Relaxed structures: Mn3Fe8Si5

One point defect at a time was put into Mn3Fe8Si5: Si vacancy (site 2 of 3); Si vacancy (site 3 of 3); Si-on-Fe antisite. The perfect cell has 32 atoms. Its lattice was held, and the atoms relaxed.

Mn3Fe8Si5 (Pm-3m), spin-polarized, relaxed in r2SCAN:
{"group": "Pm-3m", "cell": {"a": 5.528}, "sites": [["Fe", "8g", 0.2447, 0.2447, 0.2447], ["Mn", "3c", 0, 0.5, 0.5], ["Si", "1a", 0, 0, 0], ["Si", "1b", 0.5, 0.5, 0.5], ["Si", "3d", 0, 0, 0.5]]}

Mn3Fe8Si5 (Pm-3m), spin-polarized, relaxed in r2SCAN+rVV10:
{"group": "Pm-3m", "cell": {"a": 5.515}, "sites": [["Fe", "8g", 0.2449, 0.2449, 0.2449], ["Mn", "3c", 0, 0.5, 0.5], ["Si", "1a", 0, 0, 0], ["Si", "1b", 0.5, 0.5, 0.5], ["Si", "3d", 0, 0, 0.5]]}

A neutral Si vacancy (site 2 of 3) in Mn3Fe8Si5 (Pm-3m), 32-atom cell, spin-polarized, relaxed in r2SCAN (doubtful):
{"group": "Fm-3m", "cell": {"a": 11.055}, "sites": [["Fe", "32f", 0.1263, 0.1263, 0.1263], ["Fe", "32f", 0.127, 0.127, 0.373], ["Mn", "24e", 0, 0, 0.2478], ["Si", "4b", 0, 0, 0.5], ["Si", "8c", 0.25, 0.25, 0.25], ["Si", "24d", 0, 0.25, 0.25]]}

A neutral Si vacancy (site 2 of 3) in Mn3Fe8Si5 (Pm-3m), 32-atom cell, spin-polarized, relaxed in PBEsol:
{"group": "Fm-3m", "cell": {"a": 11.011}, "sites": [["Fe", "32f", 0.1258, 0.1258, 0.3742], ["Fe", "32f", 0.1263, 0.1263, 0.1263], ["Mn", "24e", 0, 0, 0.2461], ["Si", "4b", 0, 0, 0.5], ["Si", "8c", 0.25, 0.25, 0.25], ["Si", "24d", 0, 0.25, 0.25]]}

A neutral Si vacancy (site 2 of 3) in Mn3Fe8Si5 (Pm-3m), 32-atom cell, spin-polarized, relaxed in r2SCAN+rVV10 (doubtful):
{"group": "Fm-3m", "cell": {"a": 11.031}, "sites": [["Fe", "32f", 0.1262, 0.1262, 0.1262], ["Fe", "32f", 0.1269, 0.1269, 0.3731], ["Mn", "24e", 0, 0, 0.2475], ["Si", "4b", 0, 0, 0.5], ["Si", "8c", 0.25, 0.25, 0.25], ["Si", "24d", 0, 0.25, 0.25]]}

A neutral Si vacancy (site 3 of 3) in Mn3Fe8Si5 (Pm-3m), 32-atom cell, spin-polarized, relaxed in r2SCAN (doubtful):
{"group": "I4/mmm", "cell": {"a": 7.817, "c": 11.055}, "sites": [["Fe", "16n", 0, 0.2419, 0.1275], ["Fe", "16n", 0, 0.2453, 0.3736], ["Mn", "4d", 0, 0.5, 0.25], ["Mn", "8h", 0.248, 0.248, 0], ["Si", "2b", 0, 0, 0.5], ["Si", "4c", 0, 0.5, 0], ["Si", "4e", 0, 0, 0.2492], ["Si", "8f", 0.25, 0.25, 0.25]]}

A neutral Si vacancy (site 3 of 3) in Mn3Fe8Si5 (Pm-3m), 32-atom cell, spin-polarized, relaxed in PBEsol:
{"group": "I4/mmm", "cell": {"a": 7.786, "c": 11.011}, "sites": [["Fe", "16n", 0, 0.2455, 0.3739], ["Fe", "16n", 0, 0.2476, 0.1262], ["Mn", "4d", 0, 0.5, 0.25], ["Mn", "8h", 0.2462, 0.2462, 0], ["Si", "2b", 0, 0, 0.5], ["Si", "4c", 0, 0.5, 0], ["Si", "4e", 0, 0, 0.2443], ["Si", "8f", 0.25, 0.25, 0.25]]}

A neutral Si vacancy (site 3 of 3) in Mn3Fe8Si5 (Pm-3m), 32-atom cell, spin-polarized, relaxed in r2SCAN+rVV10 (doubtful):
{"group": "I4/mmm", "cell": {"a": 7.8, "c": 11.031}, "sites": [["Fe", "16n", 0, 0.2425, 0.1274], ["Fe", "16n", 0, 0.2452, 0.3738], ["Mn", "4d", 0, 0.5, 0.25], ["Mn", "8h", 0.2476, 0.2476, 0], ["Si", "2b", 0, 0, 0.5], ["Si", "4c", 0, 0.5, 0], ["Si", "4e", 0, 0, 0.2486], ["Si", "8f", 0.25, 0.25, 0.25]]}

A neutral Si-on-Fe antisite in Mn3Fe8Si5 (Pm-3m), 32-atom cell, spin-polarized, relaxed in r2SCAN (doubtful):
{"group": "R3m", "cell": {"a": 7.817, "c": 19.149}, "sites": [["Fe", "3a", 0, 0, 0.3759], ["Fe", "3a", 0, 0, 0.6214], ["Fe", "3a", 0, 0, 0.8729], ["Fe", "9b", 0.0035, 0.5018, 0.6242], ["Fe", "9b", 0.0063, 0.5031, 0.1281], ["Fe", "9b", 0.1686, 0.3371, 0.209], ["Fe", "9b", 0.1765, 0.3529, 0.7097], ["Mn", "9b", 0.1694, 0.3388, 0.3356], ["Mn", "9b", 0.1706, 0.3411, 0.8325], ["Si", "3a", 0, 0, 0.1185], ["Si", "3a", 0, 0, 0.2544], ["Si", "3a", 0, 0, 0.4996], ["Si", "3a", 0, 0, 0.7487], ["Si", "3a", 0, 0, 0.9908], ["Si", "9b", 0.1679, 0.3357, 0.5851], ["Si", "9b", 0.1752, 0.3504, 0.0818]]}

A neutral Si-on-Fe antisite in Mn3Fe8Si5 (Pm-3m), 32-atom cell, spin-polarized, relaxed in PBEsol:
{"group": "R3m", "cell": {"a": 7.786, "c": 19.072}, "sites": [["Fe", "3a", 0, 0, 0.3763], ["Fe", "3a", 0, 0, 0.6232], ["Fe", "3a", 0, 0, 0.8726], ["Fe", "9b", 0.0031, 0.5015, 0.6254], ["Fe", "9b", 0.0035, 0.5017, 0.1265], ["Fe", "9b", 0.1689, 0.3378, 0.209], ["Fe", "9b", 0.1755, 0.3511, 0.7092], ["Mn", "9b", 0.1693, 0.3386, 0.3342], ["Mn", "9b", 0.1712, 0.3424, 0.8332], ["Si", "3a", 0, 0, 0.1209], ["Si", "3a", 0, 0, 0.2545], ["Si", "3a", 0, 0, 0.5008], ["Si", "3a", 0, 0, 0.749], ["Si", "3a", 0, 0, 0.9915], ["Si", "9b", 0.1678, 0.3356, 0.5837], ["Si", "9b", 0.1745, 0.3491, 0.0825]]}

A neutral Si-on-Fe antisite in Mn3Fe8Si5 (Pm-3m), 32-atom cell, spin-polarized, relaxed in r2SCAN+rVV10 (doubtful):
{"group": "R3m", "cell": {"a": 7.8, "c": 19.106}, "sites": [["Fe", "3a", 0, 0, 0.3759], ["Fe", "3a", 0, 0, 0.6215], ["Fe", "3a", 0, 0, 0.873], ["Fe", "9b", 0.0034, 0.5017, 0.6242], ["Fe", "9b", 0.0061, 0.5031, 0.128], ["Fe", "9b", 0.1686, 0.3372, 0.209], ["Fe", "9b", 0.1763, 0.3525, 0.7097], ["Mn", "9b", 0.1694, 0.3387, 0.3355], ["Mn", "9b", 0.1705, 0.3409, 0.8326], ["Si", "3a", 0, 0, 0.1188], ["Si", "3a", 0, 0, 0.2543], ["Si", "3a", 0, 0, 0.4997], ["Si", "3a", 0, 0, 0.7487], ["Si", "3a", 0, 0, 0.991], ["Si", "9b", 0.1678, 0.3356, 0.5849], ["Si", "9b", 0.1751, 0.3502, 0.0819]]}
